Relaxed crystal structures

ZnGa2SnAs4 (I-4), relaxed in r2SCAN:
{"group": "I-4", "cell": {"a": 5.772, "c": 11.513}, "sites": [["Ga", "2a", 0, 0, 0], ["Ga", "2c", 0, 0.5, 0.25], ["Zn", "2d", 0, 0.5, 0.75], ["Sn", "2b", 0, 0, 0.5], ["As", "8g", 0.2387, 0.2378, 0.1314]]}

SnGe8Si (I-4), relaxed in r2SCAN:
{"group": "I-4", "cell": {"a": 9.065, "c": 5.738}, "sites": [["Sn", "2a", 0, 0, 0], ["Si", "2c", 0, 0.5, 0.25], ["Ge", "8g", 0.1934, 0.4014, 0.004], ["Ge", "8g", 0.2099, 0.8948, 0.2661]]}

SnGe8Si (I-4m2), no spin, relaxed in r2SCAN:
{"group": "I-4m2", "cell": {"a": 4.055, "c": 28.746}, "sites": [["Sn", "2a", 0, 0, 0], ["Si", "2c", 0, 0.5, 0.25], ["Ge", "4f", 0, 0.5, 0.0564], ["Ge", "4e", 0, 0, 0.605], ["Ge", "4f", 0, 0.5, 0.654], ["Ge", "4e", 0, 0, 0.2031]]}

SnGe8Si (P1), no spin, relaxed in r2SCAN:
{"group": "P1", "cell": {"a": 7.023, "b": 7.026, "c": 5.74, "alpha": 65.95, "beta": 65.87, "gamma": 80.44}, "sites": [["Sn", "1a", 0, 0, 0], ["Ge", "1a", 0.4984, 0.5049, 0.7437], ["Ge", "1a", 0.5953, 0.2075, 0.5928], ["Ge", "1a", 0.3985, 0.7987, 0.3915], ["Ge", "1a", 0.202, 0.4114, 0.1944], ["Ge", "1a", 0.8, 0.6013, 0.7914], ["Si", "1a", 0.103, 0.6893, 0.3653], ["Ge", "1a", 0.8964, 0.319, 0.1537], ["Ge", "1a", 0.6861, 0.8995, 0.9363], ["Ge", "1a", 0.3115, 0.1066, 0.52]]}

SnGe8Si (Cm), no spin, relaxed in r2SCAN:
{"group": "Cm", "cell": {"a": 21.095, "b": 4.053, "c": 5.737, "beta": 105.77}, "sites": [["Sn", "2a", 0, 0, 0], ["Si", "2a", 0.2018, 0, 0.1981], ["Ge", "2a", 0.4991, 0, 0.279], ["Ge", "2a", 0.1075, 0, 0.8512], ["Ge", "2a", 0.8926, 0, 0.6367], ["Ge", "2a", 0.603, 0, 0.6019], ["Ge", "2a", 0.3952, 0, 0.3952], ["Ge", "2a", 0.6989, 0, 0.4327], ["Ge", "2a", 0.7953, 0, 0.7925], ["Ge", "2a", 0.2972, 0, 0.0423]]}

SnGe8Si (Cm), relaxed in r2SCAN:
{"group": "Cm", "cell": {"a": 21.077, "b": 4.052, "c": 5.74, "beta": 105.8}, "sites": [["Sn", "2a", 0, 0, 0], ["Si", "2a", 0.6021, 0, 0.6015], ["Ge", "2a", 0.5011, 0, 0.2821], ["Ge", "2a", 0.1057, 0, 0.839], ["Ge", "2a", 0.8925, 0, 0.6366], ["Ge", "2a", 0.201, 0, 0.1987], ["Ge", "2a", 0.3969, 0, 0.3971], ["Ge", "2a", 0.6968, 0, 0.4418], ["Ge", "2a", 0.7953, 0, 0.7933], ["Ge", "2a", 0.2992, 0, 0.0439]]}
